Relaxed structures: Im-3m Nb(100) on R-3m AgScO2(01-12)

2 cells of Nb(100) on 1 of AgScO2(01-12), with [001] along [2-1-10]; the film is strained by −1.9% and −2.9% in the plane and +3.0% along its normal. The learned potential PET-MAD placed the film on the substrate, for up to three pairs of terminations. DFT then relaxed up to 6 Å on each side of the interface, with the rest of the substrate held and the rest of the film rigid, and the same atoms of each slab alone.

The interface (Ag7Nb14O14Sc7), relaxed in r2SCAN+rVV10:
42
Lattice="3.1994 0 0 0 6.4604 0 0 0 43.2" pbc="T T F"
O 3.198 3.623 7.076
Ag 3.199 1.649 7.656
Sc 1.601 4.682 7.666
O 0 6.079 8.102
O 1.6 4.469 9.68
Sc 0 5.757 10.185
Ag 1.601 2.486 10.262
O 1.601 0.5 10.797
O 0 5.272 12.256
Sc 1.6 0.061 12.847
Ag 0 3.292 12.847
O 0 1.311 13.438
O 1.6 6.064 14.911
Sc 0 0.854 15.502
Ag 1.6 4.084 15.502
O 1.6 2.103 16.093
O 0 0.396 17.566
Sc 1.6 1.646 18.157
Ag 0 4.876 18.157
O 0 2.896 18.748
O 1.601 1.184 20.207
Sc 0.001 2.393 20.806
Ag 1.601 5.665 20.843
O 1.601 3.679 21.471
O 0.002 1.902 22.8
Sc 1.602 3.071 23.4
Ag 1.604 0.284 24.465
O 0.003 3.593 24.732
Nb 0.004 5.071 26.158
Nb 0.003 2.124 26.254
Nb 1.609 0.413 27.865
Nb 1.609 3.645 27.953
Nb 0.013 2.03 29.558
Nb 0.014 5.307 29.551
Nb 1.615 0.456 31.263
Nb 1.615 3.686 31.263
Nb 0.015 2.071 32.962
Nb 0.015 5.301 32.962
Nb 1.615 0.454 34.648
Nb 1.615 3.684 34.648
Nb 0.013 2.066 36.194
Nb 0.013 5.296 36.194

The strained slab of Im-3m Nb(100) alone (Nb14), relaxed in r2SCAN+rVV10:
14
Lattice="3.1994 0 0 0 6.4604 0 0 0 23.04" pbc="T T F"
Nb 3.198 2.092 6.574
Nb 0.044 5.325 6.574
Nb 1.624 0.479 8.129
Nb 1.624 3.709 8.127
Nb 0.02 2.094 9.782
Nb 0.03 5.325 9.783
Nb 1.625 0.48 11.52
Nb 1.625 3.71 11.52
Nb 0.025 2.094 13.219
Nb 0.025 5.325 13.219
Nb 1.625 0.478 14.904
Nb 1.625 3.708 14.904
Nb 0.023 2.09 16.451
Nb 0.023 5.32 16.451
